Relaxed structures from a DFT study of Pb on Si's site at the Frank partial of interstitial type in Si (Fd-3m)

They can include metastable forms and reference structures, such as a clean host or a free molecule. Learned potentials proposed many of the starting structures, and made any amorphous part.

The defect in the dipole's cell (PbSi623, charge -2), relaxed in r2SCAN:
624
Lattice="20.0514 -20.3168 -0.0005 20.2121 20.3168 -0.0013 0 0 15.3992" pbc="T T T"
Si 25.35 -12.394 0.02
Si 18.629 -9.755 0.018
Si 14.093 -9.147 0.003
Si 20.88 -9.013 0.038
Si 14.125 -6.755 0.042
Si 25.563 6.767 0.039
Si 18.809 9.02 0.037
Si 25.597 9.159 0.001
Si 21.061 9.764 0.015
Si 14.343 12.397 0.018
Si 25.365 -10.051 0.057
Si 27.652 -9.522 0.1
Si 27.649 -7.141 0.114
Si 20.907 -6.663 0.078
Si 29.913 -6.551 0.122
Si 23.186 -5.98 0.097
Si 16.357 -5.888 0.066
Si 23.229 -3.605 0.137
Si 16.378 -3.51 0.117
Si 11.806 -2.8 0.119
Si 18.653 -2.736 0.126
Si 21.032 2.744 0.125
Si 27.879 2.799 0.11
Si 23.307 3.518 0.114
Si 16.453 3.608 0.138
Si 23.332 5.898 0.064
Si 16.5 5.983 0.098
Si 9.775 6.564 0.13
Si 18.78 6.669 0.076
Si 12.04 7.147 0.117
Si 12.039 9.528 0.099
Si 14.327 10.055 0.056
Si 29.935 -4.148 0.164
Si 25.513 -2.899 0.161
Si 18.704 -0.365 0.19
Si 20.974 0.373 0.188
Si 14.167 2.902 0.166
Si 9.756 4.168 0.176
Si 25.468 -0.479 0.285
Si 14.178 0.484 0.28
Si 11.922 -0.288 0.423
Si 27.718 0.279 0.403
Si 8.31 -1.341 1.472
Si 6.023 -1.139 1.598
Si 33.73 1.152 1.633
Si 19.746 -19.146 1.748
Si 33.782 -1.114 1.704
Si 5.959 1.123 1.655
Si 31.473 1.467 1.671
Si 3.85 1.953 1.739
Si 37.81 1.983 1.729
Si 22.097 18.345 1.73
Si 17.545 -15.99 1.837
Si 6.409 -4.777 1.839
Si 8.523 -3.637 1.84
Si 35.885 -1.945 1.765
Si 33.302 4.822 1.849
Si 22.146 16.001 1.833
Si 19.95 19.157 1.75
Si 24.113 -16.063 1.869
Si 19.743 -15.202 1.854
Si 26.437 -13.252 1.944
Si 13.06 -13.175 1.872
Si 19.738 -12.869 1.898
Si 15.244 -12.211 1.89
Si 21.976 -12.145 1.919
Si 15.252 -9.854 1.926
Si 10.795 -9.562 1.891
Si 17.483 -9.01 1.947
Si 10.868 -7.191 1.886
Si 33.344 -4.76 1.911
Si 35.636 -4.245 1.87
Si 31.174 3.742 1.879
Si 6.358 4.739 1.897
Si 28.822 7.205 1.882
Si 22.21 9.023 1.943
Si 28.895 9.577 1.887
Si 24.441 9.873 1.922
Si 17.717 12.154 1.917
Si 24.455 12.233 1.884
Si 19.954 12.88 1.894
Si 26.639 13.212 1.864
Si 19.949 15.212 1.851
Si 28.737 -10.44 2.028
Si 21.998 -9.809 1.96
Si 24.276 -9.184 1.984
Si 31.001 -7.489 2.034
Si 24.3 -6.821 2.018
Si 17.505 -6.649 1.988
Si 26.582 -6.202 2.042
Si 12.973 -6.01 1.97
Si 19.767 -5.882 2.006
Si 12.975 -3.58 2.034
Si 19.802 -3.52 2.048
Si 15.227 -2.723 2.049
Si 24.456 2.731 2.046
Si 19.882 3.528 2.046
Si 26.712 3.587 2.026
Si 19.921 5.891 2.004
Si 26.718 6.02 1.965
Si 13.109 6.213 2.045
Si 22.184 6.66 1.985
Si 15.391 6.829 2.019
Si 8.69 7.498 2.04
Si 15.417 9.191 1.984
Si 17.694 9.818 1.959
Si 10.953 10.448 2.026
Si 13.261 13.239 1.953
Si 26.62 -3.795 2.076
Si 28.9 -3.145 2.128
Si 22.087 -2.795 2.065
Si 22.1 -0.419 2.126
Si 17.568 0.427 2.123
Si 17.596 2.802 2.066
Si 10.792 3.16 2.135
Si 13.07 3.807 2.081
Si 15.306 -0.33 2.177
Si 24.355 0.34 2.182
Si 28.808 -0.707 2.411
Si 10.883 0.724 2.422
Si 8.835 -0.068 3.333
Si 30.85 0.075 3.386
Si 5.047 -1.933 3.545
Si 32.538 -1.585 3.595
Si 2.892 -1.164 3.647
Si 7.161 1.595 3.574
Si 34.692 1.949 3.575
Si 20.762 -18.344 3.679
Si 36.879 -1.14 3.683
Si 2.848 1.151 3.662
Si 36.839 1.175 3.663
Si 18.958 18.351 3.691
Si 20.823 -16 3.775
Si 23.041 -15.263 3.796
Si 16.454 -15.218 3.771
Si 16.41 -12.895 3.811
Si 23.069 -12.949 3.841
Si 18.626 -12.094 3.827
Si 11.94 -10.216 3.82
Si 9.718 -6.538 3.801
Si 5.203 -4.223 3.754
Si 9.748 -4.152 3.788
Si 32.252 -3.875 3.818
Si 7.444 3.881 3.818
Si 29.927 4.201 3.814
Si 34.499 4.239 3.762
Si 29.962 6.578 3.813
Si 32.092 7.74 3.8
Si 25.597 9.159 3.849
Si 27.748 10.237 3.813
Si 21.069 12.107 3.823
Si 27.81 12.6 3.793
Si 23.285 12.91 3.805
Si 16.626 12.956 3.841
Si 23.245 15.233 3.763
Si 16.655 15.271 3.797
Si 18.874 16.008 3.775
Si 25.35 -12.393 3.869
Si 25.366 -10.049 3.906
Si 18.632 -9.753 3.868
Si 27.652 -9.519 3.949
Si 14.093 -9.145 3.855
Si 20.883 -9.01 3.888
Si 14.125 -6.754 3.893
Si 20.911 -6.659 3.927
Si 23.191 -5.975 3.946
Si 16.357 -5.888 3.916
Si 23.332 5.898 3.913
Si 16.499 5.983 3.947
Si 18.779 6.669 3.926
Si 25.564 6.767 3.887
Si 18.809 9.02 3.887
Si 12.039 9.529 3.948
Si 21.06 9.765 3.865
Si 14.328 10.05 3.91
Si 14.347 12.39 3.876
Si 27.651 -7.137 3.964
Si 29.917 -6.555 3.974
Si 29.937 -4.158 4.017
Si 23.235 -3.6 3.985
Si 16.378 -3.509 3.967
Si 25.521 -2.892 4.01
Si 11.805 -2.8 3.968
Si 18.652 -2.736 3.976
Si 18.7 -0.365 4.043
Si 20.968 0.373 4.042
Si 21.031 2.744 3.975
Si 27.881 2.818 3.964
Si 14.166 2.902 4.016
Si 23.307 3.519 3.963
Si 16.452 3.609 3.987
Si 9.757 4.168 4.026
Si 9.775 6.564 3.98
Si 12.04 7.147 3.966
Si 25.505 -0.473 4.123
Si 14.177 0.484 4.129
Si 11.921 -0.288 4.273
Si 27.764 0.301 4.262
Si 8.312 -1.34 5.321
Si 31.389 1.355 5.344
Si 6.026 -1.139 5.446
Si 33.742 -1.111 5.522
Si 5.96 1.123 5.503
Si 33.679 1.152 5.457
Si 19.765 -19.147 5.608
Si 35.852 -1.944 5.593
Si 3.851 1.954 5.586
Si 37.835 1.987 5.595
Si 22.108 18.343 5.587
Si 19.964 19.157 5.61
Si 24.114 -16.062 5.718
Si 17.553 -15.987 5.69
Si 19.748 -15.199 5.706
Si 13.052 -13.196 5.719
Si 19.741 -12.867 5.748
Si 15.237 -12.22 5.739
Si 10.793 -9.558 5.743
Si 10.867 -7.188 5.737
Si 6.409 -4.776 5.687
Si 33.336 -4.732 5.747
Si 35.633 -4.245 5.718
Si 8.524 -3.636 5.689
Si 31.167 3.655 5.696
Si 6.359 4.74 5.747
Si 33.285 4.791 5.692
Si 28.812 7.223 5.744
Si 28.89 9.59 5.744
Si 24.456 12.234 5.733
Si 19.956 12.878 5.746
Si 26.639 13.213 5.712
Si 19.952 15.21 5.703
Si 22.149 16 5.684
Si 26.438 -13.251 5.793
Si 21.978 -12.143 5.769
Si 15.249 -9.86 5.776
Si 21.999 -9.808 5.81
Si 24.277 -9.183 5.833
Si 17.481 -9.013 5.796
Si 17.505 -6.65 5.837
Si 12.972 -6.009 5.821
Si 26.714 6.026 5.818
Si 22.183 6.661 5.833
Si 22.21 9.024 5.792
Si 15.418 9.188 5.836
Si 17.694 9.817 5.81
Si 24.441 9.874 5.77
Si 17.719 12.153 5.769
Si 13.256 13.259 5.794
Si 28.738 -10.438 5.877
Si 31.002 -7.49 5.885
Si 24.3 -6.821 5.868
Si 26.582 -6.203 5.892
Si 19.768 -5.883 5.855
Si 26.619 -3.796 5.925
Si 12.974 -3.579 5.884
Si 19.803 -3.519 5.896
Si 22.089 -2.794 5.913
Si 15.226 -2.723 5.899
Si 24.458 2.734 5.895
Si 17.595 2.802 5.915
Si 19.881 3.529 5.895
Si 26.711 3.595 5.88
Si 13.07 3.806 5.931
Si 19.92 5.892 5.853
Si 13.109 6.212 5.895
Si 15.391 6.827 5.87
Si 8.691 7.499 5.889
Si 10.954 10.447 5.877
Si 28.899 -3.148 5.975
Si 22.113 -0.419 5.968
Si 15.303 -0.33 6.027
Si 24.376 0.341 6.02
Si 17.562 0.427 5.972
Si 10.792 3.16 5.985
Si 28.806 -0.709 6.264
Si 10.882 0.723 6.273
Si 8.833 -0.068 7.184
Si 30.858 0.075 7.186
Si 5.058 -1.935 7.395
Si 32.538 -1.585 7.44
Si 7.159 1.595 7.424
Si 34.657 1.945 7.404
Si 20.78 -18.342 7.532
Si 2.906 -1.164 7.497
Si 36.85 -1.141 7.517
Si 2.862 1.15 7.514
Si 36.812 1.174 7.498
Si 18.937 18.353 7.532
Si 20.828 -15.999 7.625
Si 23.044 -15.262 7.647
Si 16.449 -15.221 7.619
Si 5.206 -4.226 7.604
Si 9.748 -4.15 7.638
Si 29.94 4.172 7.641
Si 34.491 4.236 7.607
Si 29.969 6.558 7.65
Si 32.092 7.732 7.647
Si 27.807 12.608 7.644
Si 23.248 15.232 7.614
Si 16.653 15.272 7.646
Si 18.872 16.009 7.623
Si 16.407 -12.897 7.659
Si 23.071 -12.948 7.691
Si 25.352 -12.392 7.719
Si 18.624 -12.096 7.676
Si 11.94 -10.221 7.667
Si 18.63 -9.755 7.718
Si 14.093 -9.147 7.703
Si 20.882 -9.011 7.737
Si 14.125 -6.755 7.742
Si 9.717 -6.534 7.651
Si 32.25 -3.873 7.668
Si 7.443 3.881 7.668
Si 25.559 6.771 7.737
Si 18.81 9.019 7.737
Si 25.595 9.163 7.7
Si 21.062 9.764 7.715
Si 27.743 10.248 7.665
Si 21.071 12.105 7.674
Si 14.343 12.401 7.719
Si 23.288 12.908 7.655
Si 16.624 12.958 7.69
Si 25.367 -10.049 7.756
Si 27.652 -9.52 7.799
Si 27.651 -7.138 7.813
Si 20.91 -6.661 7.776
Si 29.916 -6.555 7.824
Si 23.19 -5.976 7.795
Si 16.356 -5.889 7.765
Si 23.233 -3.601 7.834
Si 16.377 -3.51 7.816
Si 11.805 -2.798 7.819
Si 18.651 -2.736 7.824
Si 21.03 2.744 7.823
Si 27.882 2.815 7.812
Si 23.304 3.521 7.811
Si 16.453 3.607 7.837
Si 23.329 5.9 7.762
Si 16.5 5.981 7.797
Si 9.775 6.564 7.829
Si 18.78 6.669 7.776
Si 12.04 7.146 7.816
Si 12.04 9.527 7.798
Si 14.326 10.057 7.757
Si 29.935 -4.158 7.865
Si 25.518 -2.893 7.859
Si 18.7 -0.366 7.886
Si 20.968 0.373 7.881
Si 14.166 2.902 7.866
Si 9.756 4.168 7.875
Si 25.503 -0.474 7.97
Si 14.176 0.484 7.98
Si 11.921 -0.287 8.123
Si 27.761 0.3 8.107
Si 31.392 1.359 9.145
Si 8.313 -1.339 9.174
Si 6.027 -1.139 9.3
Si 33.681 1.153 9.308
Si 19.76 -19.147 9.446
Si 35.848 -1.943 9.442
Si 33.736 -1.11 9.373
Si 5.962 1.122 9.357
Si 3.853 1.953 9.442
Si 37.828 1.985 9.426
Si 22.107 18.343 9.428
Si 19.962 19.157 9.445
Si 17.551 -15.989 9.536
Si 6.409 -4.776 9.54
Si 8.524 -3.636 9.541
Si 31.165 3.652 9.541
Si 33.283 4.788 9.541
Si 22.149 16 9.532
Si 24.114 -16.062 9.569
Si 19.747 -15.201 9.554
Si 26.438 -13.252 9.643
Si 13.05 -13.199 9.568
Si 19.739 -12.869 9.597
Si 15.235 -12.222 9.588
Si 21.976 -12.145 9.618
Si 15.248 -9.862 9.625
Si 10.793 -9.559 9.589
Si 17.479 -9.014 9.645
Si 10.868 -7.188 9.585
Si 33.333 -4.731 9.597
Si 35.631 -4.245 9.568
Si 6.359 4.739 9.597
Si 28.812 7.219 9.576
Si 22.21 9.023 9.644
Si 28.891 9.587 9.585
Si 24.441 9.874 9.623
Si 17.719 12.153 9.616
Si 24.456 12.234 9.585
Si 19.956 12.878 9.594
Si 26.639 13.214 9.566
Si 13.255 13.259 9.643
Si 19.952 15.21 9.551
Si 28.737 -10.44 9.727
Si 21.998 -9.81 9.659
Si 24.275 -9.186 9.683
Si 31.001 -7.494 9.733
Si 24.297 -6.823 9.717
Si 17.503 -6.652 9.686
Si 26.579 -6.207 9.741
Si 12.972 -6.009 9.67
Si 19.765 -5.885 9.704
Si 12.975 -3.579 9.733
Si 19.8 -3.522 9.745
Si 15.227 -2.723 9.748
Si 24.453 2.733 9.742
Si 19.882 3.528 9.745
Si 26.706 3.596 9.724
Si 19.921 5.891 9.704
Si 26.713 6.026 9.663
Si 13.109 6.212 9.745
Si 22.183 6.661 9.685
Si 15.392 6.827 9.718
Si 8.691 7.498 9.739
Si 15.418 9.189 9.681
Si 17.694 9.817 9.658
Si 10.954 10.445 9.726
Si 26.613 -3.801 9.773
Si 28.892 -3.152 9.821
Si 22.084 -2.796 9.76
Si 22.097 -0.421 9.81
Si 17.568 0.427 9.821
Si 17.596 2.801 9.765
Si 10.792 3.16 9.835
Si 13.07 3.806 9.781
Si 15.306 -0.33 9.876
Si 24.351 0.339 9.854
Si 28.793 -0.711 10.101
Si 10.883 0.724 10.124
Si 8.836 -0.068 11.036
Si 30.853 0.081 10.984
Si 5.048 -1.933 11.246
Si 32.524 -1.584 11.287
Si 2.893 -1.164 11.347
Si 36.83 1.174 11.338
Si 7.162 1.595 11.276
Si 34.676 1.939 11.251
Si 20.763 -18.344 11.381
Si 36.873 -1.141 11.352
Si 2.849 1.151 11.364
Si 18.954 18.351 11.373
Si 20.822 -16.001 11.475
Si 23.04 -15.264 11.497
Si 16.449 -15.224 11.466
Si 23.068 -12.951 11.54
Si 16.407 -12.899 11.507
Si 18.623 -12.098 11.525
Si 11.939 -10.219 11.514
Si 9.718 -6.538 11.501
Si 5.203 -4.223 11.455
Si 9.749 -4.152 11.489
Si 32.243 -3.874 11.518
Si 7.444 3.882 11.519
Si 29.925 4.191 11.477
Si 34.494 4.23 11.453
Si 29.96 6.57 11.489
Si 32.089 7.737 11.493
Si 27.749 10.237 11.515
Si 21.069 12.107 11.524
Si 27.81 12.6 11.495
Si 23.286 12.909 11.506
Si 16.625 12.957 11.538
Si 23.246 15.233 11.464
Si 16.654 15.272 11.494
Si 18.874 16.008 11.47
Si 25.349 -12.395 11.569
Si 25.363 -10.053 11.605
Si 18.629 -9.756 11.567
Si 27.65 -9.525 11.648
Si 14.092 -9.146 11.552
Si 20.88 -9.014 11.587
Si 14.125 -6.755 11.591
Si 20.906 -6.664 11.626
Si 23.185 -5.981 11.645
Si 16.357 -5.888 11.615
Si 23.331 5.898 11.613
Si 16.5 5.983 11.647
Si 18.78 6.669 11.626
Si 25.563 6.768 11.588
Si 18.809 9.02 11.587
Si 25.597 9.16 11.55
Si 12.04 9.528 11.648
Si 21.061 9.765 11.565
Si 14.328 10.051 11.603
Si 14.346 12.391 11.562
Si 27.645 -7.145 11.663
Si 29.912 -6.564 11.671
Si 29.927 -4.17 11.706
Si 23.225 -3.607 11.682
Si 16.378 -3.51 11.666
Si 25.508 -2.903 11.706
Si 11.806 -2.8 11.668
Si 18.652 -2.736 11.675
Si 18.703 -0.366 11.739
Si 20.973 0.373 11.735
Si 21.032 2.744 11.674
Si 27.871 2.821 11.658
Si 14.167 2.902 11.716
Si 23.306 3.519 11.663
Si 16.453 3.608 11.687
Si 9.757 4.168 11.726
Si 9.775 6.564 11.679
Si 12.04 7.146 11.666
Si 25.462 -0.482 11.799
Si 14.178 0.483 11.829
Si 27.696 0.301 11.908
Si 11.922 -0.288 11.973
Si 31.422 1.452 12.852
Si 8.311 -1.341 13.023
Si 6.024 -1.139 13.148
Si 33.674 1.143 13.14
Si 33.759 -1.122 13.202
Si 5.959 1.123 13.205
Si 19.75 -19.147 13.302
Si 35.871 -1.944 13.27
Si 3.85 1.953 13.289
Si 37.814 1.982 13.284
Si 22.098 18.344 13.282
Si 19.951 19.157 13.301
Si 24.113 -16.063 13.418
Si 17.545 -15.992 13.387
Si 19.742 -15.204 13.404
Si 13.056 -13.183 13.414
Si 19.735 -12.873 13.447
Si 15.24 -12.215 13.436
Si 10.795 -9.562 13.44
Si 10.868 -7.191 13.436
Si 6.409 -4.777 13.388
Si 33.34 -4.753 13.433
Si 35.633 -4.243 13.413
Si 8.524 -3.637 13.39
Si 31.174 3.696 13.366
Si 6.358 4.739 13.447
Si 33.292 4.811 13.381
Si 28.821 7.206 13.436
Si 28.895 9.578 13.44
Si 24.455 12.233 13.434
Si 19.954 12.88 13.445
Si 26.64 13.212 13.414
Si 19.95 15.212 13.402
Si 22.147 16.001 13.383
Si 26.437 -13.252 13.493
Si 21.972 -12.15 13.468
Si 15.25 -9.857 13.474
Si 21.992 -9.816 13.509
Si 24.268 -9.195 13.533
Si 17.482 -9.012 13.495
Si 17.505 -6.65 13.536
Si 12.973 -6.01 13.52
Si 26.716 6.023 13.516
Si 22.184 6.66 13.534
Si 22.21 9.023 13.493
Si 15.417 9.19 13.533
Si 17.694 9.818 13.508
Si 24.442 9.873 13.472
Si 17.717 12.154 13.467
Si 13.259 13.243 13.483
Si 28.737 -10.44 13.577
Si 31.001 -7.491 13.583
Si 24.285 -6.836 13.567
Si 26.563 -6.227 13.591
Si 19.767 -5.883 13.555
Si 26.59 -3.829 13.622
Si 12.975 -3.58 13.583
Si 19.802 -3.52 13.596
Si 22.088 -2.795 13.613
Si 15.227 -2.723 13.598
Si 24.457 2.732 13.595
Si 17.596 2.802 13.615
Si 19.882 3.528 13.595
Si 26.709 3.593 13.58
Si 13.07 3.806 13.631
Si 19.921 5.891 13.554
Si 13.109 6.212 13.595
Si 15.391 6.828 13.569
Si 8.69 7.498 13.589
Si 10.953 10.447 13.577
Si 28.86 -3.191 13.658
Si 22.108 -0.42 13.667
Si 15.307 -0.331 13.726
Si 24.367 0.339 13.717
Si 17.568 0.427 13.672
Si 10.792 3.16 13.685
Si 28.57 -0.792 13.876
Si 10.882 0.723 13.973
Si 8.834 -0.068 14.884
Pb 30.806 0.072 14.935
Si 5.049 -1.934 15.095
Si 7.159 1.595 15.124
Si 34.633 1.953 15.094
Si 20.766 -18.345 15.23
Si 32.702 -1.712 15.163
Si 2.894 -1.164 15.196
Si 36.842 -1.141 15.213
Si 2.851 1.15 15.213
Si 36.792 1.176 15.193
Si 18.931 18.358 15.229
Si 20.823 -16.001 15.324
Si 23.04 -15.264 15.346
Si 16.444 -15.222 15.317
Si 5.203 -4.225 15.304
Si 9.748 -4.152 15.338
Si 29.952 4.149 15.339
Si 34.481 4.244 15.303
Si 29.975 6.543 15.348
Si 32.094 7.731 15.345
Si 27.81 12.601 15.344
Si 23.245 15.233 15.314
Si 16.652 15.274 15.344
Si 18.87 16.013 15.322
Si 23.068 -12.95 15.39
Si 16.405 -12.897 15.358
Si 18.622 -12.097 15.376
Si 11.94 -10.222 15.366
Si 9.718 -6.538 15.351
Si 32.264 -3.949 15.373
Si 7.443 3.881 15.368
Si 27.748 10.238 15.364
Si 21.069 12.106 15.373
Si 23.286 12.909 15.355
Si 16.623 12.959 15.388
